Relaxed structures: I4/mmm Cs2HgO2(001) on F-43m InAs(100)

2 cells of Cs2HgO2(001) on 2 of InAs(100), with [110] along [001]; the film is strained by −1.2% and −1.2% in the plane and +1.1% along its normal. The learned potential PET-MAD placed the film on the substrate, for up to three pairs of terminations. DFT then relaxed up to 6 Å on each side of the interface, with the rest of the substrate held and the rest of the film rigid, and the same atoms of each slab alone.

The interface (16 As, 12 Cs, 6 Hg, 16 In and 12 O atoms), relaxed in r2SCAN+rVV10:
62
Lattice="4.3047 4.3047 0 -4.3047 4.3047 0 0 0 57.6" pbc="T T F"
In -4.298 4.301 6.736
As -1.806 4.308 6.861
As 1.816 4.307 6.861
In -2.152 2.154 8.46
In 2.153 2.156 8.462
As 0 2.145 9.996
As 0 6.464 9.998
In 0 0 11.506
In 0 4.305 11.506
As -2.152 4.305 13.028
As 2.152 4.305 13.028
In -2.152 2.152 14.55
In 2.152 2.152 14.55
As 0 2.152 16.072
As 0 6.457 16.072
In 0 0 17.594
In 0 4.305 17.594
As -2.152 4.305 19.116
As 2.152 4.305 19.116
In -2.152 2.152 20.638
In 2.152 2.152 20.638
As 0 2.152 22.16
As 0 6.457 22.16
In 0 0 23.682
In 0 4.305 23.682
As -2.147 4.301 25.194
As 2.149 4.301 25.195
In -2.148 6.452 26.717
In 2.155 6.453 26.717
As 0.003 1.841 28.305
As 0.003 6.754 28.308
In 0.011 4.296 29.001
Cs -2.148 2.149 31.226
O 0.014 4.298 31.217
Cs -2.151 6.432 31.226
O 4.288 4.305 31.886
Hg 0.025 4.277 33.233
Hg 0.014 8.575 33.817
O 0.034 4.254 35.189
O 0.04 8.546 35.789
Cs -2.121 6.406 36.009
Cs 2.184 6.406 36.009
Cs 0.032 4.254 38.499
Cs 0.032 8.558 38.499
O -2.12 6.406 38.956
O 2.185 6.406 38.956
Hg -2.12 6.406 40.94
Hg 2.184 6.406 40.94
O -2.12 6.406 42.925
O 2.184 6.406 42.925
Cs 0.032 4.254 43.38
Cs 0.032 8.559 43.38
Cs -2.12 6.406 45.871
Cs 2.184 6.406 45.871
O 0.032 4.254 46.327
O 0.032 8.559 46.327
Hg 0.036 4.258 48.296
Hg 0.036 8.562 48.296
O 0.042 4.261 50.261
O 0.042 8.566 50.261
Cs -2.114 6.412 50.858
Cs 2.191 6.412 50.858

The strained slab of I4/mmm Cs2HgO2(001) alone (12 Cs, 6 Hg and 12 O atoms), relaxed in r2SCAN+rVV10:
30
Lattice="4.3047 4.3047 0 -4.3047 4.3047 0 0 0 33.6" pbc="T T F"
Cs -2.103 6.398 6.957
Cs 2.204 6.398 6.956
O -4.251 4.253 7.48
O 0.053 4.251 7.481
Hg 0.048 4.241 9.448
Hg 0.048 8.546 9.446
O 0.044 4.232 11.414
O 0.043 8.536 11.413
Cs -2.107 6.385 11.88
Cs 2.198 6.385 11.88
Cs 0.046 4.232 14.371
Cs 0.046 8.537 14.371
O -2.106 6.385 14.827
O 2.198 6.385 14.827
Hg -2.107 6.385 16.811
Hg 2.198 6.385 16.811
O -2.107 6.385 18.796
O 2.198 6.385 18.796
Cs 0.045 4.233 19.252
Cs 0.045 8.537 19.252
Cs -2.107 6.385 21.742
Cs 2.198 6.385 21.742
O 0.046 4.233 22.199
O 0.046 8.537 22.199
Hg 0.05 4.237 24.167
Hg 0.05 8.541 24.167
O 0.055 4.24 26.133
O 0.055 8.545 26.133
Cs -2.1 6.391 26.73
Cs 2.204 6.391 26.73

The interface (16 As, 12 Cs, 6 Hg, 16 In and 12 O atoms), relaxed in r2SCAN+rVV10:
62
Lattice="4.3047 4.3047 0 -4.3047 4.3047 0 0 0 60.48" pbc="T T F"
As 2.148 4.309 6.537
In 2.151 2.656 8.453
In 2.152 5.948 8.467
As 0.004 2.158 9.907
As -0.005 6.462 9.906
In -4.281 4.311 11.454
In -0.024 4.31 11.454
As -2.152 4.305 12.966
As 2.152 4.305 12.966
In -2.152 2.152 14.488
In 2.152 2.152 14.488
As 0 2.152 16.01
As 0 6.457 16.01
In 0 0 17.532
In 0 4.305 17.532
As -2.152 4.305 19.054
As 2.152 4.305 19.054
In -2.152 2.152 20.576
In 2.152 2.152 20.576
As 0 2.152 22.098
As 0 6.457 22.098
In 0 0 23.62
In 0 4.305 23.62
As -2.152 4.305 25.142
As 2.152 4.305 25.142
In 2.151 2.17 26.664
In 2.151 6.439 26.664
As -0.002 2.151 28.213
As -0.002 6.455 28.213
In -3.788 4.303 29.663
In -0.523 4.302 29.665
As -2.157 4.305 31.617
Cs -0.014 2.15 34.048
Cs -0.012 6.456 34.048
O -2.162 4.305 34.712
O 2.141 4.305 34.709
Hg -2.171 4.298 36.666
Hg 2.133 4.298 36.659
O -2.178 4.293 38.636
O 2.126 4.293 38.629
Cs -0.024 2.141 39.055
Cs -0.024 6.446 39.055
Cs -2.176 4.293 41.546
Cs 2.129 4.293 41.546
O -0.024 2.141 42.002
O -0.024 6.446 42.002
Hg -0.024 2.141 43.986
Hg -0.024 6.446 43.986
O -0.024 2.141 45.971
O -0.024 6.446 45.971
Cs -2.176 4.293 46.427
Cs 2.128 4.293 46.427
Cs -0.024 2.141 48.917
Cs -0.024 6.446 48.917
O -2.176 4.293 49.373
O 2.129 4.293 49.373
Hg -2.172 4.297 51.342
Hg 2.133 4.297 51.342
O -2.167 4.301 53.307
O 2.138 4.301 53.307
Cs -0.018 2.147 53.904
Cs -0.017 6.451 53.904
